Relaxed point defects in MgS (Fm-3m)

Each is one defect in a periodic cell, named by the atoms that it adds and removes. Nearby atoms may have rearranged, and its site needn't be the most stable one. Unless it was free, the lattice is the bulk crystal's, which may come from another functional.

C in place of one S atom (CMg27S26, atomic moments summing to 1 μB), relaxed in r2SCAN:
54
Lattice="-7.8046 0 7.8046 0 7.8046 7.8046 -7.8046 7.8046 0" pbc="T T T"
Mg -2.617 2.603 0.015
Mg -2.608 0.022 2.605
Mg -5.2 2.602 2.599
S -2.586 2.605 2.596
S -5.2 5.193 2.604
Mg -2.609 5.186 2.602
S -7.77 7.829 2.594
Mg -5.196 0.022 5.195
Mg -7.786 2.603 5.187
S -5.205 2.606 5.215
Mg -2.613 2.602 5.189
Mg -10.398 5.207 5.209
S -7.802 5.219 5.191
Mg -5.198 5.186 5.196
S -2.591 5.196 5.209
S -10.402 7.812 5.204
Mg -7.797 7.814 5.197
S -5.187 7.806 5.192
Mg -2.582 7.796 5.22
S -7.758 10.408 5.157
S -7.831 2.61 7.777
S -10.413 5.218 7.804
Mg -7.818 5.218 7.786
S -5.214 5.208 7.814
S -13.012 7.828 7.837
Mg -10.409 7.814 7.809
S -7.811 7.817 7.795
Mg -5.205 7.827 7.811
S -2.599 7.793 7.815
S -10.448 10.408 7.849
Mg -7.789 10.41 7.817
S -5.198 10.408 7.79
Mg -10.409 13.002 7.808
S -7.805 13.006 7.801
Mg -5.206 12.992 7.812
Mg -13.077 10.432 7.961
Mg -15.461 10.431 10.335
S -7.792 5.205 10.391
Mg -5.222 5.174 10.384
Mg -12.985 7.838 10.427
S -10.415 7.808 10.42
Mg -7.794 7.828 10.401
S -5.203 7.816 10.403
C -13.004 10.408 10.406
S -7.812 10.408 10.409
S -10.438 12.99 10.413
Mg -7.795 12.992 10.4
Mg -10.549 10.388 10.477
Mg -12.934 10.387 12.851
S -7.792 7.792 13.006
S -10.377 10.404 13.035
Mg -15.601 13.002 13.002
S -12.998 12.991 12.975
Mg -7.808 7.807 15.602

C in place of one S atom (CMg27S26, charge +2), relaxed in r2SCAN:
54
Lattice="-7.8046 0 7.8046 0 7.8046 7.8046 -7.8046 7.8046 0" pbc="T T T"
S -2.59 2.553 2.604
S -5.174 5.106 2.596
Mg -2.663 5.115 2.615
Mg -7.764 5.164 2.599
Mg -5.147 7.531 2.594
Mg -10.37 7.77 2.599
S -7.724 7.762 2.601
Mg -7.957 10.191 2.63
S -5.177 2.564 5.141
S -5.189 7.863 5.116
Mg -10.384 5.18 5.218
S -7.777 5.172 5.156
Mg -5.17 5.187 5.194
S -2.586 5.173 5.208
Mg -12.987 7.773 5.212
S -10.389 7.772 5.205
Mg -7.792 7.777 5.221
Mg -10.389 10.375 5.222
S -7.784 10.389 5.25
Mg -7.799 12.985 5.347
Mg -5.211 10.412 5.435
Mg -5.208 2.609 7.572
Mg -7.78 5.192 7.658
S -7.759 2.598 7.787
Mg -12.979 5.183 7.8
S -10.371 5.173 7.807
S -5.184 5.179 7.759
Mg -10.376 7.772 7.806
S -7.771 7.775 7.801
Mg -5.171 7.785 7.783
S -2.571 7.788 7.797
Mg -7.788 10.375 7.815
Mg -10.382 12.991 7.783
S -7.774 12.98 7.847
S -12.987 7.845 7.875
S -10.456 10.383 7.882
S -5.165 10.375 7.868
C -6.72 4.123 10.406
S -7.934 5.33 10.43
S -10.404 7.801 10.406
S -5.154 7.79 10.401
Mg -7.718 7.867 10.403
Mg -5.143 10.343 10.407
Mg -10.132 10.35 10.409
S -7.71 10.38 10.411
S -10.359 12.928 10.403
Mg -12.788 13.16 10.367
S -10.454 10.388 12.927
Mg -10.381 7.775 13.001
S -7.781 7.775 13.012
Mg -7.786 10.374 13.01
S -13.004 12.961 13.022
Mg -10.376 10.382 15.598
Mg -15.586 15.588 15.594

C in place of one S atom (CMg27S26, charge +4), loosely relaxed in r2SCAN:
54
Lattice="-7.8046 0 7.8046 0 7.8046 7.8046 -7.8046 7.8046 0" pbc="T T T"
Mg -0.208 2.44 2.463
Mg -5.163 7.531 2.541
S -2.612 2.595 2.584
S -5.217 5.117 2.573
Mg -2.724 5.159 2.591
S -7.725 7.827 2.597
S -5.207 2.604 5.096
S -7.769 5.166 5.125
S -5.199 7.81 5.101
S -7.688 10.572 5.149
Mg -5.22 0.087 5.157
Mg -2.684 2.615 5.157
Mg -10.292 5.17 5.171
Mg -5.195 5.187 5.168
S -2.634 5.199 5.164
Mg -7.776 7.698 5.175
S -10.39 7.784 5.165
Mg -5.051 10.244 5.333
Mg -0.206 5.407 5.404
Mg -5.168 2.565 7.515
Mg -7.769 5.165 7.607
S -7.724 2.598 7.81
S -5.205 5.132 7.8
S -10.359 5.162 7.793
Mg -2.599 5.19 7.79
Mg -15.594 7.804 7.791
S -12.985 7.801 7.786
Mg -10.377 7.774 7.763
S -7.77 7.76 7.794
Mg -5.175 7.791 7.771
S -2.587 7.791 7.784
S -10.41 10.384 7.793
S -5.179 10.385 7.783
S -7.803 13.009 7.831
Mg -7.753 10.415 7.852
Mg -5.215 12.955 7.851
Mg -5.042 5.42 10.257
Mg -5.163 10.371 10.34
S -10.386 7.782 10.373
S -5.201 7.821 10.392
Mg -2.587 7.789 10.376
Mg -7.764 7.931 10.399
Mg -10.129 10.367 10.351
S -7.714 10.423 10.383
S -10.425 12.931 10.401
Mg -7.797 13.003 10.374
S -7.474 4.873 10.699
C -14.245 11.635 11.895
S -10.416 10.403 12.906
S -13.186 12.862 12.927
Mg -10.401 7.801 12.985
S -7.797 7.835 12.971
Mg -7.789 10.396 12.975
Mg -10.393 10.375 15.578

C in place of one S atom (CMg27S26, charge -1, atomic moments summing to 0.5 μB), relaxed in r2SCAN:
54
Lattice="-7.8046 0 7.8046 0 7.8046 7.8046 -7.8046 7.8046 0" pbc="T T T"
Mg -2.622 2.603 0.022
Mg -5.206 5.195 0.014
Mg -2.614 0.012 2.604
Mg -5.203 2.603 2.599
S -2.592 2.601 2.6
Mg -7.787 5.195 2.596
S -5.203 5.209 2.598
Mg -2.617 5.192 2.604
S -7.806 7.807 2.59
Mg -5.198 0.012 5.188
Mg -7.779 2.603 5.18
S -5.201 2.601 5.21
Mg -2.616 2.605 5.186
Mg -10.403 5.214 5.204
S -7.805 5.219 5.204
Mg -5.197 5.193 5.186
S -2.586 5.198 5.215
S -10.393 7.818 5.213
Mg -7.787 7.816 5.185
S -5.192 7.804 5.209
Mg -2.599 7.803 5.203
S -7.756 10.41 5.157
S -7.831 2.602 7.775
S -10.402 5.219 7.801
Mg -7.802 5.211 7.804
S -5.21 5.209 7.798
S -13.017 7.805 7.798
Mg -10.422 7.816 7.818
S -7.816 7.815 7.79
Mg -5.206 7.821 7.821
S -2.597 7.793 7.801
Mg -7.785 10.408 7.821
S -5.2 10.412 7.794
Mg -10.42 13.002 7.821
S -7.815 13 7.792
Mg -7.803 15.604 7.802
S -10.448 10.409 7.85
Mg -13.078 10.408 8.066
Mg -15.353 10.41 10.332
S -7.809 5.209 10.397
S -10.396 7.804 10.414
Mg -7.783 7.821 10.401
S -5.197 7.803 10.408
Mg -13.004 8.114 10.404
C -13.006 10.409 10.405
S -7.813 10.412 10.406
Mg -13.007 12.704 10.407
S -10.4 13.009 10.417
Mg -10.659 10.407 10.48
Mg -12.931 10.409 12.744
S -7.806 7.793 13.009
S -10.373 10.411 13.037
Mg -15.59 13.002 12.992
S -12.995 13.012 13.013

C in place of one S atom (CMg27S26, charge +1, atomic moments summing to 1.5 μB), loosely relaxed in r2SCAN:
54
Lattice="-7.8046 0 7.8046 0 7.8046 7.8046 -7.8046 7.8046 0" pbc="T T T"
Mg -2.605 2.604 0.005
Mg -5.201 5.198 0.006
Mg -2.606 0.009 2.599
Mg -5.203 2.603 2.599
S -2.627 2.604 2.602
Mg -0.084 2.605 2.6
Mg -7.794 5.199 2.601
S -5.2 5.177 2.6
Mg -2.606 5.199 2.599
Mg -5.199 7.718 2.603
S -7.772 7.838 2.598
Mg -5.203 0.01 5.197
Mg -7.794 2.604 5.198
S -5.199 2.604 5.176
Mg -2.607 2.604 5.195
Mg -10.399 5.212 5.208
S -7.802 5.202 5.202
Mg -5.203 5.199 5.196
S -2.604 5.205 5.199
Mg -0.004 5.212 5.211
S -10.409 7.809 5.197
Mg -7.81 7.801 5.209
S -5.202 7.837 5.176
S -7.771 10.409 5.173
Mg -5.198 10.408 5.282
Mg -5.202 2.605 7.722
S -7.772 2.602 7.835
S -10.404 5.202 7.804
Mg -7.806 5.209 7.8
S -5.2 5.177 7.832
Mg -2.591 5.212 7.797
S -13.007 7.838 7.835
Mg -10.397 7.801 7.796
S -7.798 7.808 7.807
Mg -5.2 7.815 7.812
S -2.6 7.811 7.803
Mg -0.003 7.801 7.797
S -10.434 10.409 7.834
Mg -7.794 10.408 7.812
S -5.201 10.409 7.827
S -7.798 13.009 7.808
S -7.773 5.177 10.407
Mg -5.201 5.293 10.404
S -10.431 7.837 10.404
Mg -7.794 7.815 10.405
S -5.2 7.833 10.407
C -13.007 10.408 10.405
Mg -10.321 10.408 10.406
S -7.779 10.409 10.406
S -10.433 12.98 10.406
Mg -10.4 7.804 13.011
S -7.803 7.811 13.006
S -10.432 10.411 12.977
S -13.005 12.981 12.977

C in place of one S atom (CMg27S26, charge +3, atomic moments summing to 0.5 μB), loosely relaxed in r2SCAN:
54
Lattice="-7.8046 0 7.8046 0 7.8046 7.8046 -7.8046 7.8046 0" pbc="T T T"
Mg -7.8 7.797 0.003
Mg -5.214 5.142 0.095
S -2.604 2.599 2.588
S -5.226 5.109 2.606
Mg -2.729 5.146 2.607
Mg -7.777 5.186 2.595
Mg -5.171 7.539 2.559
Mg -10.338 7.823 2.592
S -7.711 7.845 2.608
Mg -7.935 10.336 2.688
S -5.207 2.576 5.111
S -5.217 7.842 5.096
Mg -10.325 5.163 5.173
S -7.784 5.165 5.168
Mg -5.208 5.189 5.163
S -2.631 5.181 5.167
S -10.451 7.728 5.19
Mg -7.836 7.76 5.229
Mg -2.613 7.801 5.193
Mg -10.444 10.354 5.206
S -7.894 10.342 5.284
Mg -5.3 10.353 5.275
Mg -0.155 5.217 5.359
Mg -5.205 2.552 7.538
Mg -7.775 5.153 7.699
S -5.184 5.159 7.708
Mg -5.199 7.828 7.722
Mg -10.356 12.981 7.747
S -10.394 5.148 7.806
S -13 7.76 7.794
Mg -10.391 7.759 7.787
S -2.594 7.788 7.789
Mg -7.809 10.349 7.831
S -5.199 10.401 7.777
Mg -2.595 10.367 7.783
S -7.781 12.983 7.825
S -7.716 2.601 7.882
S -7.792 7.712 7.856
S -10.493 10.371 7.886
Mg -4.843 5.476 10.041
Mg -5.167 10.36 10.349
S -10.399 7.755 10.396
Mg -7.749 7.842 10.434
S -5.165 7.833 10.358
Mg -10.15 10.36 10.402
S -7.725 10.377 10.398
S -10.316 12.967 10.379
S -7.489 5.04 10.63
C -13.804 12.021 11.353
S -13.143 12.943 12.797
Mg -5.233 7.851 12.948
S -10.49 10.41 12.911
S -7.813 7.8 13.007
Mg -7.811 10.38 13.003

C in place of one S atom (CMg64S63, charge -2), relaxed in r2SCAN:
128
Lattice="-10.4061 0 10.4061 0 10.4061 10.4061 -10.4061 10.4061 0" pbc="T T T"
Mg -2.58 2.602 0.024
Mg -5.203 5.204 -0.001
Mg -7.804 7.825 0.024
Mg -2.58 0.024 2.602
Mg -5.188 2.602 2.601
S -2.619 2.601 2.602
Mg -7.804 5.219 2.601
S -5.194 5.211 2.601
Mg -2.58 5.179 2.602
Mg -10.383 7.826 2.602
S -7.806 7.788 2.602
Mg -5.228 7.825 2.601
S -10.418 10.394 2.601
Mg -5.204 -0.001 5.203
Mg -7.804 2.601 5.219
S -5.194 2.601 5.211
Mg -2.581 2.602 5.18
Mg -10.407 5.203 5.204
S -7.805 5.211 5.211
Mg -5.203 5.203 5.203
S -2.603 5.208 5.207
S -10.41 7.804 5.207
Mg -7.804 7.826 5.179
S -5.198 7.804 5.207
S -13.01 10.401 5.208
Mg -10.395 10.417 5.192
S -7.805 10.394 5.215
S -10.418 13.008 5.215
Mg -7.804 0.024 7.825
Mg -10.382 2.601 7.826
S -7.805 2.602 7.789
Mg -5.227 2.601 7.825
S -10.411 5.208 7.805
Mg -7.805 5.179 7.825
S -5.198 5.208 7.804
S -13.008 7.805 7.804
Mg -10.399 7.804 7.805
S -7.805 7.805 7.805
Mg -5.211 7.805 7.804
S -2.602 7.804 7.804
S -15.604 10.401 7.804
Mg -13.007 10.414 7.805
S -10.411 10.402 7.806
Mg -7.804 10.43 7.784
S -5.198 10.402 7.805
S -13.008 13.008 7.805
Mg -10.383 13.008 7.784
S -7.806 13.007 7.821
Mg -5.228 13.008 7.783
Mg -13.008 15.601 7.804
S -10.411 15.614 7.805
Mg -7.805 15.585 7.784
S -10.419 2.602 10.394
S -13.009 5.208 10.402
Mg -10.395 5.191 10.418
S -7.805 5.215 10.394
S -15.604 7.804 10.401
Mg -13.008 7.804 10.414
S -10.411 7.805 10.401
Mg -7.805 7.784 10.43
S -5.199 7.806 10.402
Mg -20.801 10.418 10.418
S -18.211 10.394 10.393
Mg -15.621 10.417 10.418
S -13.008 10.401 10.401
Mg -10.407 10.405 10.406
S -7.805 10.398 10.398
Mg -5.203 10.406 10.405
S -2.603 10.402 10.402
S -15.596 13.008 10.394
Mg -13.027 13.008 10.43
S -10.414 13.007 10.397
Mg -7.804 13.008 10.39
S -5.195 13.008 10.398
Mg -15.621 15.598 10.417
S -13.007 15.614 10.401
Mg -10.406 15.609 10.406
S -7.805 15.617 10.398
Mg -13.008 18.211 10.414
S -10.411 18.21 10.401
Mg -18.21 13.008 10.809
S -10.419 5.216 13.008
S -13.008 7.805 13.008
Mg -10.382 7.784 13.008
S -7.805 7.821 13.007
Mg -5.227 7.784 13.008
S -15.596 10.394 13.008
Mg -13.028 10.431 13.007
S -10.413 10.398 13.008
Mg -7.804 10.39 13.008
S -5.194 10.398 13.007
Mg -18.211 10.81 13.007
Mg -20.409 13.008 13.009
C -18.212 13.008 13.008
Mg -16.015 13.007 13.006
S -12.992 13.008 13.007
Mg -10.423 13.008 13.007
S -7.806 13.007 13.008
Mg -18.212 15.206 13.008
S -15.597 15.621 13.007
Mg -13.028 15.585 13.007
S -10.413 15.618 13.008
S -13.008 18.21 13.007
Mg -18.212 13.008 15.206
Mg -13.008 7.805 15.601
S -10.411 7.805 15.614
Mg -7.805 7.784 15.585
Mg -15.621 10.418 15.597
S -13.008 10.402 15.614
Mg -10.407 10.406 15.61
S -7.806 10.398 15.617
S -15.596 13.008 15.621
Mg -13.028 13.007 15.585
S -10.413 13.007 15.617
Mg -20.801 15.598 15.597
S -18.211 15.622 15.622
Mg -15.622 15.597 15.598
S -13.008 15.614 15.613
S -15.604 18.211 15.614
Mg -13.008 18.21 15.601
Mg -13.008 10.414 18.211
S -10.41 10.402 18.21
S -13.008 13.008 18.21
S -15.605 15.614 18.211
Mg -13.008 15.602 18.211
Mg -20.805 18.211 18.21
S -18.211 18.211 18.211
Mg -15.617 18.21 18.211
